Relaxed point defects in Sm3SiS6Cl (P21)

Each is one defect in a periodic cell, named by the atoms that it adds and removes. Nearby atoms may have rearranged, and its site needn't be the most stable one. Unless it was free, the lattice is the bulk crystal's, which may come from another functional.

One interstitial Sm atom (Cl6S36Si6Sm19, charge +2, atomic moments summing to 0.6 μB), relaxed in r2SCAN:
67
Lattice="-9.8892 0 -0.009 4.7583 0 -8.7661 0 -17.1174 0" pbc="T T T"
Sm -5.121 -1.601 -8.761
Cl 2.82 -11.562 -7.984
Cl 2.786 -5.891 -7.979
Cl 2.641 -0.149 -7.933
S -0.425 -15.784 -7.807
S -0.425 -10.112 -7.82
S -0.45 -4.478 -7.822
Sm 1.95 -8.607 -7.661
Sm 1.946 -14.223 -7.641
Sm 1.831 -2.943 -7.593
S -3.373 -11.545 -7.343
S -3.366 -5.859 -7.318
S -3.329 -0.183 -7.313
Sm -2.72 -14.175 -6.719
Sm -2.727 -8.598 -6.701
Sm -2.651 -3.021 -6.601
S -5.433 -14.413 -6.474
S -5.442 -8.686 -6.484
S -5.452 -3.046 -6.49
Si -0.139 -16.629 -5.859
S -0.088 -13.02 -5.854
Si -0.122 -10.924 -5.865
S -0.084 -7.388 -5.86
Si -0.124 -5.316 -5.877
S -0.121 -1.628 -5.86
Sm -5.478 -11.392 -5.575
Sm -5.488 -5.838 -5.59
Sm -5.469 -16.997 -5.426
S 1.704 -15.807 -5.18
S 1.732 -10.119 -5.208
S 1.731 -4.482 -5.229
S -1.64 -15.775 -4.614
S -1.619 -10.105 -4.59
S -1.609 -4.5 -4.569
S -3.448 -12.924 -4.154
S -3.466 -7.28 -4.153
S -3.478 -1.568 -4.179
S -6.812 -12.944 -3.548
S -6.815 -7.305 -3.54
S -6.814 -1.542 -3.544
Sm 0.392 -2.991 -3.303
Sm 0.372 -14.188 -3.175
Sm 0.403 -8.601 -3.166
S -4.983 -15.826 -2.886
Si -4.953 -13.716 -2.885
S -4.993 -10.2 -2.891
Si -4.96 -8.115 -2.883
S -5.01 -4.496 -2.89
Si -4.971 -2.406 -2.896
S 0.358 -11.533 -2.261
S 0.362 -5.839 -2.266
S 0.352 -0.195 -2.293
Sm -2.433 -17.033 -2.151
Sm -2.354 -11.387 -2.035
Sm -2.36 -5.828 -2.021
S -1.714 -14.441 -1.395
S -1.71 -8.702 -1.416
S -1.744 -3.042 -1.45
Sm -6.923 -17.039 -1.119
Sm -7.029 -11.406 -1.097
Sm -7.034 -5.837 -1.091
S -4.639 -1.528 -0.964
S -4.658 -12.936 -0.924
S -4.658 -7.297 -0.928
Cl -7.896 -14.421 -0.774
Cl -7.899 -8.708 -0.752
Cl -7.743 -3.086 -0.812

One interstitial Si atom (Cl6S36Si7Sm18, charge +4), relaxed in r2SCAN:
67
Lattice="-9.8892 0 -0.009 4.7583 0 -8.7661 0 -17.1174 0" pbc="T T T"
Cl 2.773 -11.512 -7.999
Cl 2.713 -5.825 -7.987
S -0.434 -10.17 -7.859
S -0.534 -4.324 -7.893
Cl 2.877 -0.325 -7.936
S -0.413 -15.813 -7.836
Sm 1.85 -8.601 -7.734
Sm 1.893 -14.173 -7.623
Sm 1.808 -2.888 -7.548
S -3.397 -11.555 -7.344
S -3.125 -6.013 -7.276
S -3.385 -0.097 -7.313
Sm -2.704 -14.209 -6.732
Sm -2.699 -8.841 -6.735
Sm -2.59 -2.604 -6.693
S -5.474 -8.718 -6.643
S -5.452 -14.319 -6.523
S -5.369 -3.125 -6.426
Si -1.215 -5.591 -6.322
Si -0.114 -16.573 -5.865
S -0.093 -13.011 -5.853
Si -0.111 -10.928 -5.874
S -0.131 -7.3 -5.893
S -0.077 -1.59 -5.839
Sm -5.525 -6.17 -5.747
Sm -5.493 -16.863 -5.558
Sm -5.528 -11.464 -5.6
S 1.721 -15.742 -5.21
S 1.722 -10.054 -5.246
S 1.93 -4.434 -5.014
S -1.613 -15.741 -4.603
S -1.603 -10.145 -4.573
S -1.732 -4.412 -4.641
Si -6.335 -3.207 -4.538
S -3.501 -12.972 -4.156
S -3.508 -7.365 -4.221
S -3.37 -1.426 -4.097
S -7.046 -1.426 -3.785
S -6.85 -12.946 -3.558
S -6.818 -7.259 -3.566
Sm 0.404 -14.17 -3.193
Sm 0.293 -2.854 -3.234
Sm 0.426 -8.676 -3.137
S -5.137 -4.277 -3.036
S -5.072 -15.875 -2.864
Si -5.011 -13.77 -2.882
S -5.03 -10.207 -2.899
Si -4.993 -8.134 -2.889
Si -3.885 -2.589 -2.43
S 0.342 -11.499 -2.267
S 0.357 -5.821 -2.226
S 0.273 -0.221 -2.235
Sm -2.287 -6.058 -2.119
Sm -2.36 -16.81 -1.986
Sm -2.396 -11.447 -2.047
S -2.075 -3.259 -1.508
S -1.683 -14.297 -1.371
S -1.738 -8.723 -1.449
Sm -7.054 -5.694 -1.189
Sm -7.05 -11.429 -1.119
Sm -7.12 0.001 -1.104
S -4.69 -7.2 -0.983
S -4.697 -12.963 -0.932
Cl -7.925 -14.454 -0.785
Cl -7.863 -8.689 -0.796
Cl -8.004 -2.987 -0.768
S -4.641 -1.467 -0.837

One interstitial Si atom (Cl6S36Si7Sm18, charge +3, atomic moments summing to 0.5 μB), relaxed in r2SCAN:
67
Lattice="-9.8892 0 -0.009 4.7583 0 -8.7661 0 -17.1174 0" pbc="T T T"
Cl 2.765 -11.531 -7.992
Cl 2.707 -5.828 -8.005
Cl 2.858 -0.278 -7.955
S -0.541 -4.341 -7.901
S -0.416 -15.816 -7.826
S -0.429 -10.161 -7.846
Sm 1.857 -8.583 -7.717
Sm 1.894 -14.202 -7.645
Sm 1.826 -2.919 -7.582
S -3.393 -11.563 -7.344
S -3.136 -6.001 -7.276
S -3.384 -0.081 -7.303
Sm -2.711 -14.225 -6.722
Sm -2.708 -8.826 -6.729
Sm -2.592 -2.615 -6.682
S -5.471 -8.715 -6.631
S -5.458 -14.336 -6.515
S -5.383 -3.091 -6.5
Si -1.222 -5.579 -6.317
Si -0.108 -16.597 -5.861
S -0.082 -13.016 -5.851
Si -0.111 -10.929 -5.865
S -0.144 -7.299 -5.888
S -0.065 -1.602 -5.83
Sm -5.526 -6.13 -5.742
Sm -5.516 -16.913 -5.569
Sm -5.524 -11.454 -5.602
S 1.72 -15.74 -5.214
S 1.716 -10.044 -5.234
S 1.952 -4.441 -5.044
S -1.605 -15.754 -4.602
S -1.607 -10.138 -4.572
S -1.735 -4.401 -4.632
Si -6.319 -3.195 -4.587
S -3.504 -12.973 -4.156
S -3.506 -7.35 -4.214
S -3.419 -1.427 -4.122
S -7.066 -1.445 -3.78
S -6.848 -12.949 -3.552
S -6.814 -7.26 -3.558
Sm 0.398 -14.191 -3.178
Sm 0.339 -2.909 -3.218
Sm 0.404 -8.627 -3.13
S -5.122 -4.304 -3.006
S -5.073 -15.882 -2.873
Si -5.009 -13.778 -2.879
S -5.033 -10.209 -2.901
Si -4.987 -8.132 -2.887
Si -3.908 -2.599 -2.444
S 0.343 -11.512 -2.263
S 0.341 -5.801 -2.208
S 0.304 -0.197 -2.229
Sm -2.327 -6.007 -2.099
Sm -2.336 -16.854 -2.003
Sm -2.388 -11.448 -2.047
S -2.046 -3.18 -1.554
S -1.701 -14.319 -1.381
S -1.748 -8.713 -1.439
Sm -7.028 -5.662 -1.192
Sm -7.054 -11.43 -1.113
Sm -7.103 -0.017 -1.09
S -4.695 -7.23 -0.968
S -4.701 -12.96 -0.932
Cl -7.914 -14.455 -0.777
Cl -7.869 -8.708 -0.794
S -4.637 -1.474 -0.837
Cl -7.976 -2.951 -0.742

Cl in place of one Sm atom (Cl7S36Si6Sm17, charge +2), relaxed in r2SCAN:
66
Lattice="-9.8892 0 -0.009 4.7583 0 -8.7661 0 -17.1174 0" pbc="T T T"
Cl 2.737 -11.538 -8
Cl 2.959 -0.304 -7.988
S -0.315 -15.92 -7.888
Cl 2.886 -6.022 -7.912
S -0.363 -4.46 -7.864
S -0.535 -10.161 -7.753
Sm 1.865 -8.685 -7.759
Sm 1.723 -14.158 -7.729
Sm 2.035 -2.954 -7.673
S -3.932 -10.513 -7.381
S -3.384 -5.782 -7.386
S -3.27 -0.3 -7.269
Cl -4.26 -13.562 -7.215
Sm -2.658 -2.904 -6.758
S -5.249 -9.034 -6.734
Sm -2.507 -8.317 -6.625
S -5.388 -2.974 -6.405
S -5.845 -14.521 -6.286
Si 0.151 -16.74 -6.028
S 0.056 -7.339 -5.858
Si -0.073 -5.248 -5.906
S 0.093 -1.7 -5.93
S -0.087 -13.05 -5.784
Si -0.106 -10.985 -5.792
Sm -5.381 -0.173 -5.558
Sm -5.549 -11.605 -5.488
Sm -5.407 -5.554 -5.529
S 1.895 -15.784 -5.222
S 1.757 -10.099 -5.212
S 1.767 -4.435 -5.217
S -1.608 -10.106 -4.568
S -1.603 -4.452 -4.645
S -1.196 -16.142 -4.355
S -3.452 -7.211 -4.172
S -3.503 -13.054 -4.107
S -3.464 -1.572 -4.033
S -6.765 -7.284 -3.73
S -6.869 -1.545 -3.481
S -6.84 -12.932 -3.418
Sm 0.394 -8.573 -3.161
Sm 0.344 -2.992 -3.243
Sm 0.441 -14.132 -3.137
S -4.995 -10.171 -2.938
Si -4.962 -8.072 -2.938
S -5.012 -4.482 -2.863
S -0.12 -0.031 -2.862
S -5.069 -15.889 -2.836
Si -4.974 -13.777 -2.797
Si -5.014 -2.392 -2.828
S 0.366 -5.851 -2.314
S 0.355 -11.496 -2.165
Sm -2.404 -11.46 -2.076
Sm -2.328 -5.755 -2.003
Sm -2.697 -17.075 -1.818
S -1.771 -14.403 -1.395
S -1.739 -8.727 -1.437
S -1.706 -3.088 -1.418
Sm -7.005 -11.253 -1.167
Sm -7.043 -5.718 -1.163
Cl -7.902 -14.71 -0.995
S -4.672 -7.26 -0.973
Sm -6.971 -0.071 -0.956
S -4.768 -12.891 -0.864
Cl -7.774 -8.533 -0.87
Cl -7.986 -2.982 -0.8
S -4.723 -1.668 -0.829

Cl in place of one Sm atom (Cl7S36Si6Sm17, charge +4), loosely relaxed in r2SCAN:
66
Lattice="-9.8892 0 -0.009 4.7583 0 -8.7661 0 -17.1174 0" pbc="T T T"
Cl 2.671 -5.855 -8.067
Cl 2.533 -11.389 -7.996
Cl 2.714 -0.129 -8.02
S -0.405 -4.367 -7.868
S -0.81 -10.129 -7.759
S -0.498 -15.898 -7.747
Sm 1.829 -14.129 -7.712
Sm 1.752 -8.635 -7.73
Sm 1.861 -2.749 -7.722
S -3.996 -12.02 -7.458
S -3.737 -5.629 -7.435
S -2.7 -17.045 -7.323
S -5.255 -13.614 -6.938
S -4.781 -3.911 -6.845
Sm -2.371 -2.661 -6.677
Sm -2.793 -8.376 -6.608
Sm -2.623 -14.342 -6.5
S -5.548 -8.672 -6.516
Cl -4.507 -0.808 -6.384
S -0.185 -13 -5.858
S -0.101 -7.303 -5.876
Si -0.057 -5.215 -5.933
Si 0.078 -16.552 -5.757
Si -0.327 -10.914 -5.837
S 0.166 -1.556 -5.789
Sm -5.771 -6.073 -5.505
Sm -5.66 -11.237 -5.369
S 1.814 -4.355 -5.31
S 1.875 -15.632 -5.237
S 1.528 -10.071 -5.221
S -1.547 -4.429 -4.683
S -1.845 -10.073 -4.612
S -1.507 -15.866 -4.497
S -3.533 -12.915 -4.145
S -3.649 -7.294 -4.1
S -6.628 -1.578 -3.758
S -6.826 -13.01 -3.532
S -3.071 -1.979 -3.523
S -6.99 -7.377 -3.393
Sm 0.416 -14.225 -3.171
Sm 0.585 -2.842 -3.232
Sm 0.278 -8.6 -3.09
S -4.888 -15.903 -2.968
Si -4.955 -13.837 -2.85
Si -5.104 -8.139 -2.756
S -5.097 -4.56 -2.848
S -5.111 -10.217 -2.748
Si -5.085 -2.473 -2.715
S 0.288 -11.486 -2.335
S 0.368 -0.163 -2.253
S 0.271 -5.725 -2.249
Sm -2.457 -5.864 -2.079
Sm -2.433 -11.422 -2.03
Sm -2.365 -16.871 -1.905
S -2 -2.862 -1.938
Sm -6.979 -17.052 -1.446
S -1.71 -14.256 -1.375
S -1.863 -8.665 -1.448
Sm -7.12 -5.644 -1.161
Sm -7.174 -11.538 -1.117
S -4.74 -12.961 -0.9
Cl -7.872 -14.449 -0.772
S -4.822 -7.261 -0.845
Cl -7.905 -2.932 -0.774
S -4.782 -1.566 -0.801
Cl -8.086 -8.755 -0.603

Cl in place of one Sm atom (Cl7S36Si6Sm17, charge -2), loosely relaxed in r2SCAN:
66
Lattice="-9.8892 0 -0.009 4.7583 0 -8.7661 0 -17.1174 0" pbc="T T T"
Cl 2.838 -0.367 -8.076
Cl 2.8 -11.46 -8.04
Cl 2.801 -5.846 -8.019
S -0.312 -15.887 -7.935
S -0.422 -10.109 -7.773
S -0.399 -4.443 -7.845
Sm 1.953 -8.592 -7.703
Sm 1.963 -2.921 -7.71
Cl -5.23 -14.974 -7.55
Sm 1.911 -14.262 -7.65
S -3.231 -0.446 -7.469
S -3.346 -5.859 -7.351
S -3.492 -11.283 -7.235
Sm -2.692 -2.967 -6.779
Sm -2.716 -8.579 -6.698
S -5.478 -8.491 -6.507
S -5.429 -3.036 -6.518
Si -0.177 -16.66 -5.969
S -0.057 -7.341 -5.865
Si -0.096 -5.255 -5.882
S -0.085 -1.667 -5.909
S -0.017 -13.031 -5.844
Si -0.075 -10.973 -5.83
Sm -5.322 -0.079 -5.799
S -6.133 -13.67 -5.562
Sm -5.472 -5.729 -5.599
Sm -5.399 -11.098 -5.39
S 1.719 -15.923 -5.297
S 1.753 -10.049 -5.209
S 1.747 -4.422 -5.225
S -1.645 -15.823 -4.702
S -1.558 -10.084 -4.563
S -1.584 -4.436 -4.608
S -3.427 -1.587 -4.23
S -3.433 -12.835 -4.138
S -3.466 -7.277 -4.146
S -6.761 -12.999 -3.642
S -6.763 -1.502 -3.63
S -6.788 -7.255 -3.529
Sm 0.348 -14.362 -3.26
Sm 0.407 -2.832 -3.216
Sm 0.444 -8.611 -3.131
S -4.943 -15.844 -2.992
Si -4.947 -2.375 -2.959
Si -4.814 -13.751 -2.856
S -4.991 -4.479 -2.941
Si -4.953 -8.064 -2.833
S -5.028 -10.143 -2.703
S 0.429 -11.542 -2.257
S 0.383 -5.891 -2.289
S 0.376 -0.162 -2.264
Sm -2.344 -17.081 -2.163
Sm -2.305 -5.738 -2.074
Sm -2.305 -11.444 -2.04
S -1.813 -14.395 -1.536
S -1.702 -3.076 -1.476
S -1.699 -8.681 -1.436
Sm -6.967 -17.048 -1.134
Sm -7.034 -5.737 -1.11
Cl -7.815 -14.395 -0.988
S -4.633 -1.55 -1.022
S -4.687 -12.916 -0.902
S -4.627 -7.194 -0.913
Cl -7.839 -3.104 -0.892
Sm -7.127 -11.503 -0.802
Cl -7.826 -8.681 -0.756

Cl in place of one Sm atom (Cl7S36Si6Sm17, charge -4), loosely relaxed in r2SCAN:
66
Lattice="-9.8892 0 -0.009 4.7583 0 -8.7661 0 -17.1174 0" pbc="T T T"
Cl 2.628 -11.373 -8.064
Cl 2.709 -5.914 -8.013
Cl 2.945 -0.215 -8.024
S -0.312 -16.114 -7.928
S -0.528 -10.113 -7.751
S -0.415 -4.394 -7.811
Sm 1.756 -14.348 -7.703
Sm 1.87 -8.596 -7.702
Sm 2.011 -2.795 -7.588
S -3.387 -0.485 -7.524
S -3.35 -5.934 -7.351
S -3.66 -11.106 -7.284
Cl -2.592 -14.055 -7.022
Sm -2.846 -8.611 -6.663
Sm -2.793 -2.939 -6.703
S -5.844 -13.916 -6.549
S -5.604 -8.553 -6.458
S -5.442 -3.257 -6.541
Si -0.107 -16.693 -5.919
Si -0.15 -5.257 -5.873
S 0.155 -12.991 -5.766
Si -0.132 -10.958 -5.816
S -0.136 -7.348 -5.849
S -0.097 -1.691 -5.815
Sm -4.072 -15.714 -5.747
Sm -5.66 -11.411 -5.563
Sm -5.529 -5.803 -5.616
S 1.687 -15.847 -5.237
S 1.671 -10.009 -5.187
S 1.699 -4.458 -5.203
S -1.641 -10.141 -4.55
S -1.64 -4.454 -4.58
S -1.571 -15.926 -4.537
S -3.48 -1.531 -4.205
S -3.62 -12.971 -4.133
S -3.518 -7.298 -4.137
S -6.87 -1.6 -3.625
S -6.85 -7.273 -3.508
S -6.892 -12.887 -3.413
Sm 0.366 -14.306 -3.245
Sm 0.383 -2.886 -3.167
Sm 0.362 -8.619 -3.107
S -5.009 -4.501 -2.961
Si -5.023 -2.378 -3.017
S -4.998 -15.833 -2.904
Si -5.013 -8.116 -2.854
Si -5.057 -13.737 -2.789
S -5.084 -10.193 -2.798
S 0.297 -0.3 -2.266
S 0.303 -11.537 -2.201
S 0.322 -5.919 -2.249
Sm -2.416 -11.509 -2.061
Sm -2.387 -5.733 -2.044
Sm -2.386 -0.063 -2.01
S -1.778 -14.407 -1.462
S -1.791 -8.703 -1.454
S -1.745 -3.111 -1.386
Sm -7.044 -0.089 -1.191
Cl -7.991 -14.668 -1.076
Sm -7.061 -5.756 -1.091
S -4.686 -1.623 -1.04
S -4.689 -7.239 -0.925
S -4.743 -12.944 -0.831
Sm -7.178 -11.559 -0.823
Cl -7.867 -8.705 -0.785
Cl -7.9 -3.161 -0.807

Cl in place of one Sm atom (Cl7S36Si6Sm17, charge +1, atomic moments summing to 0.6 μB), relaxed in r2SCAN:
66
Lattice="-9.8892 0 -0.009 4.7583 0 -8.7661 0 -17.1174 0" pbc="T T T"
Cl 2.787 -11.553 -7.973
Cl 2.834 -5.912 -7.98
Cl 2.912 -0.328 -7.996
S -0.347 -15.912 -7.862
S -0.398 -4.445 -7.862
S -0.43 -10.135 -7.763
Sm 1.738 -14.163 -7.716
Sm 1.946 -8.627 -7.681
Sm 2.022 -2.984 -7.691
S -3.613 -10.774 -7.434
S -3.383 -5.794 -7.389
S -3.312 -0.319 -7.311
Cl -4.333 -13.584 -7.186
Sm -2.716 -2.935 -6.764
Sm -2.594 -8.401 -6.658
S -5.386 -8.759 -6.525
S -5.424 -3.026 -6.419
S -5.867 -14.608 -6.282
Si 0.128 -16.755 -6.016
S 0.005 -7.346 -5.86
Si -0.099 -5.261 -5.912
S 0.06 -1.714 -5.936
S -0.085 -13.044 -5.793
Si -0.09 -10.971 -5.804
Sm -5.451 -5.693 -5.592
Sm -5.408 -0.208 -5.577
Sm -5.455 -11.431 -5.539
S 1.871 -15.813 -5.216
S 1.761 -10.1 -5.185
S 1.748 -4.457 -5.23
S -1.596 -10.102 -4.57
S -1.617 -4.447 -4.647
S -1.183 -16.142 -4.313
S -3.451 -7.219 -4.158
S -3.473 -13.015 -4.119
S -3.48 -1.576 -4.06
S -6.781 -7.272 -3.642
S -6.808 -12.89 -3.483
S -6.881 -1.544 -3.491
Sm 0.4 -8.578 -3.152
Sm 0.351 -3.011 -3.249
Sm 0.461 -14.095 -3.142
S -5.057 -15.872 -2.86
S -4.985 -10.157 -2.897
Si -4.952 -8.064 -2.9
S -5.034 -4.491 -2.901
Si -5.027 -2.406 -2.851
Si -4.964 -13.75 -2.842
S -0.094 -0.044 -2.84
S 0.361 -5.838 -2.312
S 0.356 -11.492 -2.169
Sm -2.396 -11.44 -2.053
Sm -2.341 -5.744 -2.03
Sm -2.688 -17.085 -1.849
S -1.749 -14.429 -1.387
S -1.722 -8.712 -1.412
S -1.723 -3.052 -1.449
Sm -7.035 -5.727 -1.15
Sm -7.002 -11.289 -1.098
Cl -7.857 -14.652 -1.001
Sm -6.969 -0.046 -0.976
S -4.736 -12.905 -0.886
S -4.655 -7.24 -0.948
S -4.735 -1.662 -0.856
Cl -7.793 -8.544 -0.844
Cl -7.986 -2.982 -0.818

Cl in place of one Sm atom (Cl7S36Si6Sm17, charge +3, atomic moments summing to 0.6 μB), loosely relaxed in r2SCAN:
66
Lattice="-9.8892 0 -0.009 4.7583 0 -8.7661 0 -17.1174 0" pbc="T T T"
Cl 2.683 -5.885 -8.059
Cl 2.554 -11.398 -8.012
Cl 2.756 -0.109 -8.015
S -0.464 -15.889 -7.771
S -0.778 -10.149 -7.786
S -0.405 -4.367 -7.848
Sm 1.832 -14.155 -7.719
Sm 1.781 -8.626 -7.714
Sm 1.872 -2.731 -7.61
S -3.959 -12.034 -7.466
S -3.422 -5.719 -7.308
S -2.828 -0.012 -7.234
S -5.227 -13.623 -6.954
S -5.308 -3.433 -6.899
Sm -2.777 -8.362 -6.688
Sm -2.599 -2.907 -6.67
Sm -2.6 -14.375 -6.53
S -5.526 -8.635 -6.529
Cl -4.52 -0.619 -6.123
S -0.174 -13.005 -5.868
Si -0.311 -10.914 -5.853
S -0.098 -7.329 -5.878
Si -0.072 -5.244 -5.924
Si 0.044 -16.583 -5.781
S 0.043 -1.585 -5.784
Sm -5.64 -5.901 -5.582
Sm -5.643 -11.232 -5.398
S 1.779 -4.396 -5.27
S 1.85 -15.668 -5.245
S 1.554 -10.086 -5.233
S -1.822 -10.075 -4.625
S -1.534 -4.452 -4.631
S -1.513 -15.858 -4.497
S -3.521 -12.928 -4.162
S -3.619 -7.291 -4.122
S -6.636 -1.562 -3.725
S -6.813 -13.017 -3.564
S -6.956 -7.308 -3.478
S -3.071 -1.981 -3.534
Sm 0.424 -14.246 -3.173
Sm 0.577 -2.853 -3.233
Sm 0.312 -8.584 -3.136
S -4.9 -15.902 -2.917
Si -4.947 -13.834 -2.861
S -5.103 -10.201 -2.784
Si -5.108 -8.113 -2.812
S -5.084 -4.55 -2.843
Si -5.077 -2.465 -2.701
S 0.291 -11.514 -2.353
S 0.267 -5.756 -2.212
S 0.37 -0.162 -2.244
Sm -2.414 -11.432 -2.053
Sm -2.461 -5.859 -2.072
Sm -2.366 -16.886 -1.9
S -2 -2.846 -1.934
S -1.834 -8.678 -1.459
Sm -6.988 -17.071 -1.382
S -1.712 -14.277 -1.384
Sm -7.167 -11.546 -1.155
Sm -7.12 -5.682 -1.117
S -4.725 -12.945 -0.919
S -4.799 -7.284 -0.875
Cl -7.854 -14.464 -0.78
Cl -7.903 -2.953 -0.78
S -4.77 -1.561 -0.799
Cl -8.062 -8.823 -0.688

Cl in place of one Sm atom (Cl7S36Si6Sm17, charge -1, atomic moments summing to 0.7 μB), loosely relaxed in r2SCAN:
66
Lattice="-9.8892 0 -0.009 4.7583 0 -8.7661 0 -17.1174 0" pbc="T T T"
Cl 2.808 -0.333 -8.073
Cl 2.8 -11.475 -8.031
Cl 2.809 -5.838 -8.025
S -0.354 -15.882 -7.926
S -0.427 -10.123 -7.768
S -0.395 -4.448 -7.848
Sm 1.949 -8.585 -7.699
Sm 1.956 -2.912 -7.714
Cl -5.248 -14.937 -7.577
Sm 1.875 -14.272 -7.639
S -3.245 -0.427 -7.471
S -3.351 -5.846 -7.349
S -3.501 -11.291 -7.223
Sm -2.672 -2.98 -6.77
Sm -2.707 -8.56 -6.689
S -5.468 -8.504 -6.515
S -5.419 -3.005 -6.538
Si -0.196 -16.664 -5.965
S -0.053 -7.341 -5.861
Si -0.083 -5.254 -5.883
S -0.092 -1.667 -5.91
S 0 -13.035 -5.829
Si -0.073 -10.973 -5.824
Sm -5.358 -0.077 -5.786
S -6.121 -13.685 -5.571
Sm -5.482 -5.733 -5.603
Sm -5.424 -11.079 -5.381
S 1.705 -15.926 -5.292
S 1.751 -10.046 -5.199
S 1.759 -4.415 -5.228
S -1.669 -15.838 -4.702
S -1.56 -10.094 -4.563
S -1.573 -4.433 -4.609
S -3.44 -1.59 -4.243
S -3.415 -12.875 -4.145
S -3.46 -7.272 -4.147
S -6.75 -13.025 -3.646
S -6.767 -1.499 -3.635
S -6.788 -7.257 -3.532
Sm 0.357 -14.374 -3.265
Sm 0.422 -2.845 -3.212
Sm 0.444 -8.589 -3.126
S -4.918 -15.857 -2.982
S -4.991 -4.479 -2.951
Si -4.953 -2.379 -2.963
Si -4.807 -13.765 -2.853
Si -4.95 -8.061 -2.839
S -5.016 -10.147 -2.707
S 0.382 -5.873 -2.287
S 0.388 -0.144 -2.254
S 0.443 -11.558 -2.24
Sm -2.339 -0.031 -2.167
Sm -2.309 -5.728 -2.074
Sm -2.302 -11.412 -2.038
S -1.824 -14.401 -1.537
S -1.703 -3.048 -1.484
S -1.696 -8.679 -1.427
Sm -6.95 -17.052 -1.159
Sm -7.03 -5.731 -1.119
Cl -7.805 -14.394 -1.001
S -4.636 -1.558 -1.023
S -4.669 -12.917 -0.908
S -4.624 -7.199 -0.915
Cl -7.836 -3.084 -0.88
Sm -7.111 -11.503 -0.81
Cl -7.823 -8.691 -0.748

Cl in place of one Sm atom (Cl7S36Si6Sm17, charge -3, atomic moments summing to 0.7 μB), relaxed in r2SCAN:
66
Lattice="-9.8892 0 -0.009 4.7583 0 -8.7661 0 -17.1174 0" pbc="T T T"
Cl 2.571 -11.404 -8.057
Cl 2.859 -0.171 -8.085
Cl 2.72 -5.97 -7.988
S -0.434 -15.999 -7.918
S -0.413 -4.392 -7.819
Sm 1.782 -14.397 -7.737
S -0.591 -10.199 -7.711
Sm 1.833 -8.636 -7.712
Sm 2.004 -2.793 -7.585
S -3.431 -0.427 -7.528
S -3.931 -10.962 -7.273
S -3.349 -5.934 -7.35
Cl -2.445 -13.335 -7.153
S -5.76 -13.89 -6.652
Sm -2.798 -2.922 -6.699
Sm -2.768 -8.545 -6.62
S -5.562 -8.66 -6.495
S -5.443 -3.27 -6.548
Si -0.106 -16.67 -5.953
Si -0.153 -5.25 -5.877
S -0.125 -1.665 -5.854
Sm -3.948 -15.557 -5.812
Si -0.111 -10.99 -5.774
S -0.125 -7.345 -5.837
S 0.375 -12.993 -5.696
Sm -5.52 -5.808 -5.612
Sm -5.831 -11.433 -5.442
S 1.71 -15.879 -5.271
S 1.655 -9.958 -5.168
S 1.699 -4.457 -5.203
S -1.553 -15.846 -4.593
S -1.643 -4.448 -4.583
S -1.649 -10.193 -4.539
S -3.639 -12.971 -4.176
S -3.476 -1.543 -4.217
S -3.516 -7.307 -4.12
S -6.876 -1.609 -3.622
S -6.84 -7.301 -3.518
S -6.899 -12.978 -3.346
Sm 0.398 -14.368 -3.215
Sm 0.378 -2.886 -3.183
S -4.99 -15.872 -3.022
Sm 0.377 -8.65 -3.04
S -5.01 -4.498 -2.951
Si -5.02 -2.375 -3.017
Si -5.02 -13.79 -2.807
S -5.076 -10.234 -2.778
Si -5.011 -8.157 -2.848
S 0.292 -0.274 -2.3
S 0.316 -11.599 -2.165
S 0.323 -5.94 -2.234
Sm -2.402 -11.539 -2.063
Sm -2.4 -0.071 -2.067
Sm -2.387 -5.732 -2.027
S -1.783 -14.435 -1.499
S -1.797 -8.745 -1.436
S -1.731 -3.105 -1.373
Sm -7.043 -0.118 -1.201
Sm -7.053 -5.761 -1.102
Cl -8.04 -14.705 -0.956
S -4.681 -1.607 -1.037
S -4.69 -13.008 -0.86
S -4.693 -7.264 -0.92
Cl -7.827 -8.793 -0.757
Cl -7.91 -3.147 -0.799
Sm -7.21 -11.79 -0.708

Cl in place of one Si atom (Cl7S36Si5Sm18, charge +1), loosely relaxed in r2SCAN:
66
Lattice="-9.8892 0 -0.009 4.7583 0 -8.7661 0 -17.1174 0" pbc="T T T"
Cl 2.783 -11.505 -8.046
Cl 2.805 -5.863 -8.038
Cl 2.735 -0.172 -7.989
S -0.419 -4.328 -7.864
Sm 1.756 -14.232 -7.764
S -0.467 -9.993 -7.81
Sm 1.965 -8.573 -7.771
S -0.554 -15.854 -7.717
Sm 2.016 -2.87 -7.583
S -3.434 -11.508 -7.337
S -3.355 -5.84 -7.334
S -3.517 -0.161 -7.277
Sm -2.769 -14.23 -6.797
S -5.563 -14.303 -6.679
Sm -2.766 -8.575 -6.699
Sm -2.764 -2.88 -6.697
S -5.477 -8.673 -6.498
S -5.443 -3.057 -6.465
S -0.176 -13.005 -5.876
Si -0.183 -10.913 -5.901
S -0.126 -7.293 -5.912
Si -0.153 -5.21 -5.913
Si -0.167 -16.642 -5.807
S -0.099 -1.626 -5.843
Sm -5.661 -11.405 -5.665
Sm -5.557 -16.937 -5.604
Sm -5.496 -5.776 -5.618
S 1.697 -15.754 -5.256
S 1.662 -10.004 -5.327
S 1.714 -4.443 -5.226
S -1.689 -15.815 -4.588
S -1.651 -10.149 -4.567
S -1.636 -4.378 -4.612
S -3.601 -12.956 -4.374
S -3.453 -7.232 -4.168
S -3.502 -1.453 -4.233
Cl -4.567 -14.655 -3.674
S -6.898 -1.47 -3.671
S -7.428 -12.586 -3.485
S -6.798 -7.261 -3.543
Sm 0.334 -14.365 -3.216
Sm 0.398 -8.525 -3.237
Sm 0.398 -2.934 -3.207
Si -5.063 -2.34 -3.132
S -5.008 -10.194 -2.945
Si -4.942 -8.09 -2.911
S -5.046 -4.408 -2.897
S 0.846 -11.573 -2.567
S 0.401 -0.148 -2.438
S 0.343 -5.827 -2.273
Sm -2.363 -5.661 -2.072
Sm -2.191 -0.087 -2.059
Sm -2.613 -11.617 -2.03
S -4.811 -16.516 -1.869
S -1.713 -14.355 -1.482
S -1.662 -8.92 -1.478
S -1.767 -2.959 -1.426
Sm -7.044 -5.763 -1.074
S -4.777 -1.381 -1.127
S -4.611 -7.227 -0.98
Sm -7.301 -0.085 -0.957
Sm -6.774 -11.432 -0.941
Cl -7.882 -14.48 -0.831
S -4.635 -12.952 -0.819
Cl -7.878 -8.673 -0.769
Cl -7.9 -2.988 -0.786
